Relaxed point defects in Sc2Se3 (Fddd)

Each is one defect in a periodic cell, named by the atoms that it adds and removes. Nearby atoms may have rearranged, and its site needn't be the most stable one. Unless it was free, the lattice is the bulk crystal's, which may come from another functional.

Ba in place of one Sc atom (BaSc23Se36, charge -1), loosely relaxed in r2SCAN:
60
Lattice="0 -10.8794 0 0 -5.4397 11.5431 -11.5876 -5.4397 0" pbc="T T T"
Sc -10.623 -14.956 0.951
Se -10.535 -12.257 0.969
Sc -6.586 -9.581 1.034
Se -6.696 -6.88 1.002
Se -10.709 -6.778 0.964
Se -2.954 -6.721 1.002
Sc -3.062 -4.017 1.029
Se -6.723 -12.29 1.067
Se -2.931 -12.189 1.071
Se -8.62 -9.553 2.846
Sc -8.709 -6.836 2.813
Sc -0.946 -6.765 2.819
Se -1.032 -4.05 2.845
Se -8.746 -14.987 2.861
Sc -8.674 -12.271 2.916
Sc -4.83 -12.244 2.943
Sc -0.976 -12.208 2.917
Se -0.912 -9.493 2.86
Sc -4.825 -6.805 2.916
Se -4.778 -9.528 2.983
Se -4.873 -4.077 2.976
Se -10.584 -17.656 4.749
Se -6.807 -6.878 4.716
Se -2.852 -6.724 4.72
Sc -10.623 -14.955 4.832
Se -10.654 -12.257 4.751
Se -2.918 -12.253 4.807
Se -6.741 -12.226 4.808
Sc -6.781 -9.543 4.796
Sc -2.873 -4.057 4.794
Se -8.492 -15.096 6.574
Se -1.165 -9.382 6.574
Sc -8.64 -17.736 6.712
Se -8.658 -9.555 6.728
Sc -1.013 -6.741 6.706
Se -0.998 -4.039 6.725
Se -4.728 -14.909 6.764
Sc -4.828 -12.234 6.753
Se -4.922 -9.558 6.763
Se -6.722 -17.776 8.625
Sc -6.669 -15.061 8.602
Sc -10.627 -9.511 8.626
Sc -2.991 -9.422 8.607
Se -2.93 -6.708 8.621
Se -10.446 -17.873 8.659
Sc -2.848 -14.872 8.663
Se -6.734 -12.319 8.655
Se -2.92 -12.163 8.652
Se -10.802 -12.031 8.658
Sc -6.805 -9.611 8.661
Ba -10.609 -14.954 8.824
Se -4.756 -14.922 10.535
Se -4.899 -9.558 10.54
Sc -8.551 -17.791 10.593
Se -0.951 -14.888 10.567
Sc -4.824 -12.241 10.562
Se -8.706 -9.584 10.561
Sc -1.108 -6.681 10.594
Se -8.318 -15.133 10.678
Se -1.329 -9.344 10.67

Ba in place of one Sc atom (BaSc23Se36, charge +1), loosely relaxed in r2SCAN:
60
Lattice="0 -10.8794 0 0 -5.4397 11.5431 -11.5876 -5.4397 0" pbc="T T T"
Sc -10.62 -14.957 0.814
Se -10.489 -12.23 0.865
Se -10.752 -6.806 0.862
Se -6.639 -6.923 1.026
Se -3.013 -6.678 1.022
Se -6.638 -12.317 1.089
Se -3.006 -12.16 1.095
Sc -6.429 -9.605 1.136
Sc -3.223 -3.993 1.142
Se -8.665 -15.003 2.678
Se -0.988 -9.473 2.682
Sc -8.713 -6.873 2.727
Sc -0.945 -6.729 2.734
Sc -8.632 -12.251 2.848
Se -8.568 -9.56 2.801
Se -1.09 -4.04 2.803
Sc -1.017 -12.226 2.851
Sc -4.829 -12.236 3.029
Sc -4.825 -6.794 3.007
Se -4.722 -9.508 3.12
Se -4.934 -4.087 3.118
Sc -10.618 -14.957 4.386
Se -10.597 -17.679 4.594
Se -10.641 -12.233 4.593
Se -6.901 -6.806 4.742
Se -2.754 -6.791 4.748
Se -2.872 -12.263 4.846
Se -6.783 -12.214 4.846
Sc -6.806 -9.516 4.808
Sc -2.851 -4.081 4.813
Sc -8.811 -17.728 6.662
Se -9.388 -14.931 6.731
Se -8.725 -9.541 6.676
Se -0.271 -9.545 6.726
Sc -0.836 -6.75 6.665
Se -0.927 -4.057 6.676
Se -4.745 -14.923 6.753
Sc -4.826 -12.238 6.759
Se -4.915 -9.551 6.752
Se -6.78 -17.752 8.469
Se -2.874 -6.72 8.466
Sc -2.779 -14.829 8.583
Se -6.738 -12.404 8.645
Se -2.918 -12.07 8.647
Sc -6.876 -9.657 8.586
Sc -10.62 -9.521 8.587
Se -10.453 -17.84 8.69
Se -10.781 -12.085 8.694
Sc -6.371 -15.096 8.796
Sc -3.289 -9.384 8.79
Ba -10.625 -14.968 9.666
Se -0.96 -14.838 10.501
Se -8.696 -9.642 10.502
Sc -8.448 -17.866 10.56
Se -4.549 -14.919 10.606
Sc -4.827 -12.242 10.592
Se -5.108 -9.564 10.606
Sc -1.202 -6.609 10.558
Se -8.015 -15.225 10.72
Se -1.651 -9.244 10.716
